Relaxed structures: monolayer WSSe (Se side down) on Al(100)

The learned potential PET-MAD placed the sheet on the contact. DFT then relaxed the sheet and the contact's outer planes.

The sheet on a slab of the contact (Al40S7Se7W7), relaxed in r2SCAN+rVV10:
61
Lattice="0 5.5997 0 -11.3155 -2.7999 0 0 0 28.5761" pbc="T T F"
Al -8.487 0 6.939
Al -5.658 0 6.939
Al -2.829 0 6.939
Al 0 0 6.939
Al -8.487 2.8 6.939
Al -5.658 2.8 6.939
Al -2.829 2.8 6.939
Al 0 2.8 6.939
Al -9.901 -1.4 8.958
Al -7.072 -1.4 8.958
Al -9.901 1.4 8.958
Al -7.072 1.4 8.958
Al -4.243 1.4 8.958
Al -1.414 1.4 8.958
Al -4.243 4.2 8.958
Al -1.414 4.2 8.958
Al -8.487 0 11.001
Al -5.658 0 11.001
Al -2.829 0 11.001
Al 0 0 11.001
Al -8.487 2.8 11.001
Al -5.658 2.8 11.001
Al -2.829 2.8 11.001
Al 0 2.8 11.001
Al -9.901 -1.4 13.046
Al -7.072 -1.4 13.046
Al -9.901 1.4 13.046
Al -7.072 1.4 13.046
Al -4.243 1.4 13.046
Al -1.414 1.4 13.046
Al -4.243 4.2 13.046
Al -1.414 4.2 13.046
Al -11.312 -2.794 15.064
Al -8.49 0.003 15.08
Al -5.657 0.003 15.081
Al -2.825 0.004 15.074
Al -8.486 2.807 15.057
Al -5.66 2.807 15.056
Al -2.834 2.806 15.062
Al -0.006 2.804 15.073
Se -10.331 -2.456 18.491
Se -8.714 0.342 18.492
Se -5.481 0.342 18.492
Se -2.248 0.343 18.492
Se -7.097 3.144 18.491
Se -3.864 3.144 18.491
Se -0.631 3.143 18.492
W -8.713 -1.523 20.194
W -10.331 1.278 20.193
W -7.097 1.278 20.192
W -3.864 1.278 20.193
W -0.63 1.277 20.193
W -5.481 4.077 20.194
W -2.249 4.077 20.194
S -10.33 -2.456 21.724
S -8.714 0.345 21.723
S -5.481 0.345 21.723
S -2.248 0.344 21.724
S -7.097 3.144 21.724
S -3.864 3.144 21.724
S -0.631 3.144 21.724

The sheet on a slab of the contact (Al48S7Se7W7), relaxed in r2SCAN+rVV10:
69
Lattice="0 5.5997 0 -11.3155 -2.7999 0 0 0 30.5648" pbc="T T F"
Al -9.901 -1.4 6.961
Al -7.072 -1.4 6.961
Al -9.901 1.4 6.961
Al -7.072 1.4 6.961
Al -4.243 1.4 6.961
Al -1.414 1.4 6.961
Al -4.243 4.2 6.961
Al -1.414 4.2 6.961
Al -8.487 0 8.981
Al -5.658 0 8.981
Al -2.829 0 8.981
Al 0 0 8.981
Al -8.487 2.8 8.981
Al -5.658 2.8 8.981
Al -2.829 2.8 8.981
Al 0 2.8 8.981
Al -9.901 -1.4 11.005
Al -7.072 -1.4 11.005
Al -9.901 1.4 11.005
Al -7.072 1.4 11.005
Al -4.243 1.4 11.005
Al -1.414 1.4 11.005
Al -4.243 4.2 11.005
Al -1.414 4.2 11.005
Al -8.487 0 13.03
Al -5.658 0 13.03
Al -2.829 0 13.03
Al 0 0 13.03
Al -8.487 2.8 13.03
Al -5.658 2.8 13.03
Al -2.829 2.8 13.03
Al 0 2.8 13.03
Al -9.901 -1.4 15.056
Al -7.072 -1.4 15.056
Al -9.901 1.4 15.056
Al -7.072 1.4 15.056
Al -4.243 1.4 15.056
Al -1.414 1.4 15.056
Al -4.243 4.2 15.056
Al -1.414 4.2 15.056
Al -11.314 -2.794 17.073
Al -8.487 0.004 17.094
Al -5.657 0.004 17.095
Al -2.827 0.004 17.085
Al -8.486 2.807 17.066
Al -5.659 2.807 17.066
Al -2.831 2.805 17.073
Al -0.002 2.804 17.084
Se -10.328 -2.468 20.474
Se -8.712 0.331 20.475
Se -5.479 0.33 20.475
Se -2.246 0.331 20.475
Se -7.095 3.132 20.474
Se -3.862 3.132 20.474
Se -0.629 3.131 20.475
W -8.711 -1.535 22.177
W -10.329 1.266 22.176
W -7.095 1.266 22.175
W -3.862 1.266 22.176
W -0.628 1.266 22.176
W -5.479 4.065 22.177
W -2.246 4.065 22.177
S -10.328 -2.468 23.707
S -8.711 0.333 23.706
S -5.479 0.333 23.706
S -2.246 0.333 23.706
S -7.095 3.132 23.707
S -3.862 3.132 23.707
S -0.629 3.132 23.706
